Relaxed surfaces of CaMnZnP2 (P21/m)

Miller indices refer to the conventional cell with roughly a = 7.0 Å, b = 4.0 Å, c = 6.8 Å, beta = 90.2°. A slab's termination, or an adsorbate's site, needn't be the most stable one. Unless it was free, the lattice is the bulk crystal's, which may come from another functional.

A (11-1) slab (16 Ca, 16 Mn, 32 P and 16 Zn atoms), relaxed in r2SCAN:
80
Lattice="7.9099 0 0 3.8416 15.6579 0 0 0 26.1964" pbc="T T F"
Mn 4.756 1.226 7.823
Mn 2.722 9.055 7.823
Zn 3.68 5.187 8.011
Zn 9.556 13.016 8.011
P 3.092 2.904 8.188
P 2.021 6.804 8.156
P 8.967 10.733 8.188
P 7.896 14.633 8.156
Ca 1.507 0.4 8.464
Ca 8.441 4.327 8.464
Ca 7.383 8.229 8.464
Ca 6.407 12.156 8.464
P 6.909 1.836 8.601
P 5.879 5.753 8.621
P 4.875 9.665 8.601
P 3.845 13.582 8.621
Mn 5.264 3.475 9.321
Mn 3.23 11.304 9.321
Zn 4.334 7.449 9.437
Zn 10.21 15.278 9.437
Mn 2.766 2.802 10.639
Zn 1.678 6.72 10.592
Mn 8.642 10.631 10.639
Zn 7.554 14.549 10.592
P 2.072 0.541 11.317
P 8.977 4.452 11.321
P 7.948 8.37 11.317
P 6.943 12.281 11.321
Ca 7.39 1.952 11.531
Ca 6.39 5.876 11.542
Ca 5.356 9.781 11.531
Ca 4.356 13.705 11.542
P 4.831 3.381 11.756
P 3.802 7.293 11.787
P 2.797 11.21 11.756
P 9.678 15.122 11.787
Mn 3.139 5.022 12.442
Mn 9.014 12.851 12.442
Zn 4.22 1.138 12.488
Zn 10.095 8.967 12.488
Zn 1.629 0.409 13.708
Zn 7.505 8.238 13.708
Mn 8.586 4.354 13.755
Mn 6.552 12.183 13.755
P 7.922 2.083 14.409
P 6.894 5.995 14.44
P 5.888 9.912 14.409
P 4.86 13.824 14.44
Ca 5.335 3.5 14.654
Ca 4.335 7.424 14.665
Ca 3.3 11.329 14.654
Ca 10.21 15.253 14.665
P 3.777 1.006 14.88
P 2.748 4.924 14.875
P 9.653 8.835 14.88
P 8.623 12.752 14.875
Zn 2.136 2.655 15.604
Mn 8.958 6.574 15.557
Zn 8.012 10.484 15.604
Mn 6.924 14.403 15.557
Zn 7.39 1.927 16.759
Zn 5.356 9.756 16.759
Mn 6.461 5.901 16.875
Mn 4.427 13.73 16.875
P 5.845 3.623 17.576
P 4.815 7.54 17.595
P 3.811 11.452 17.576
P 10.691 15.369 17.595
Ca 4.342 1.147 17.732
Ca 3.284 5.049 17.733
Ca 2.308 8.976 17.732
Ca 9.16 12.878 17.733
P 1.794 2.572 18.04
P 8.633 6.472 18.008
P 7.67 10.4 18.04
P 6.599 14.301 18.008
Zn 8.044 4.188 18.185
Zn 6.01 12.017 18.185
Mn 1.093 0.32 18.373
Mn 6.968 8.149 18.373

A (201) slab (16 Ca, 16 Mn, 32 P and 16 Zn atoms), relaxed in r2SCAN:
80
Lattice="4.0378 0 0 0 30.5499 0 0 0 26.2756" pbc="T T F"
Mn 3.028 3.781 7.82
Mn 3.028 19.056 7.82
Zn 1.009 11.371 8.028
Zn 1.009 26.646 8.028
P 1.009 2.562 8.186
P 3.028 10.188 8.18
P 1.009 17.837 8.186
P 3.028 25.463 8.18
Ca 3.028 0.447 8.507
Ca 1.009 8.084 8.47
Ca 3.028 15.722 8.507
Ca 1.009 23.359 8.47
P 1.009 13.639 8.63
P 1.009 28.914 8.63
P 3.028 5.977 8.663
P 3.028 21.252 8.663
Mn 1.009 4.785 9.362
Mn 1.009 20.06 9.362
Zn 3.028 12.579 9.477
Zn 3.028 27.854 9.477
Zn 1.009 2.188 10.622
Mn 3.028 9.882 10.641
Zn 1.009 17.463 10.622
Mn 3.028 25.157 10.641
P 3.028 1.013 11.341
P 1.009 8.656 11.335
P 3.028 16.288 11.341
P 1.009 23.93 11.335
Ca 3.028 6.504 11.576
Ca 1.009 14.142 11.568
Ca 3.028 21.779 11.576
Ca 1.009 29.417 11.568
P 1.009 4.377 11.81
P 3.028 12.001 11.826
P 1.009 19.651 11.81
P 3.028 27.276 11.826
Zn 3.028 3.24 12.539
Mn 1.009 10.775 12.502
Zn 3.028 18.514 12.539
Mn 1.009 26.05 12.502
Zn 1.009 8.181 13.737
Zn 1.009 23.456 13.737
Mn 3.028 0.646 13.774
Mn 3.028 15.921 13.774
P 1.009 14.695 14.449
P 1.009 29.97 14.449
P 3.028 7.044 14.466
P 3.028 22.319 14.466
Ca 1.009 4.917 14.7
Ca 3.028 12.553 14.708
Ca 1.009 20.192 14.7
Ca 3.028 27.828 14.708
P 3.028 2.765 14.941
P 1.009 10.408 14.934
P 3.028 18.04 14.941
P 1.009 25.683 14.934
Mn 1.009 1.539 15.635
Mn 1.009 16.814 15.635
Zn 3.028 9.233 15.654
Zn 3.028 24.508 15.654
Zn 1.009 14.116 16.799
Zn 1.009 29.391 16.799
Mn 3.028 6.635 16.913
Mn 3.028 21.91 16.913
P 1.009 5.444 17.613
P 3.028 13.057 17.646
P 1.009 20.719 17.613
P 3.028 28.332 17.646
Ca 3.028 3.337 17.806
Ca 1.009 10.974 17.768
Ca 3.028 18.611 17.806
Ca 1.009 26.249 17.768
P 1.009 1.233 18.095
P 3.028 8.859 18.089
P 1.009 16.508 18.095
P 3.028 24.134 18.089
Zn 3.028 0.05 18.247
Zn 3.028 15.325 18.247
Mn 1.009 7.64 18.455
Mn 1.009 22.915 18.455

A (001) slab (8 Ca, 8 Mn, 16 P and 8 Zn atoms), relaxed in r2SCAN:
40
Lattice="4.0378 0 0 0 14.0181 0 0 0 26.9704" pbc="T T F"
Mn 1.009 2.888 7.605
Mn 1.009 9.897 7.605
Zn 3.028 6.391 7.869
Zn 3.028 13.4 7.869
P 1.009 0.55 8.194
P 3.028 4.067 8.206
P 1.009 7.559 8.194
P 3.028 11.076 8.206
Ca 3.028 1.731 10.098
Ca 1.009 5.221 10.074
Ca 3.028 8.74 10.098
Ca 1.009 12.23 10.074
P 1.009 2.902 11.888
P 3.028 6.398 11.877
P 1.009 9.911 11.888
P 3.028 13.407 11.877
Zn 1.009 0.555 12.579
Zn 1.009 7.564 12.579
Mn 3.028 4.073 12.66
Mn 3.028 11.082 12.66
Mn 1.009 2.845 14.311
Mn 1.009 9.854 14.311
Zn 3.028 6.363 14.392
Zn 3.028 13.372 14.392
P 1.009 0.52 15.093
P 3.028 4.016 15.082
P 1.009 7.529 15.093
P 3.028 11.025 15.082
Ca 3.028 1.696 16.897
Ca 1.009 5.187 16.872
Ca 3.028 8.705 16.897
Ca 1.009 12.196 16.872
P 1.009 2.851 18.765
P 3.028 6.368 18.777
P 1.009 9.86 18.765
P 3.028 13.377 18.777
Zn 1.009 0.526 19.101
Zn 1.009 7.535 19.101
Mn 3.028 4.03 19.365
Mn 3.028 11.039 19.365
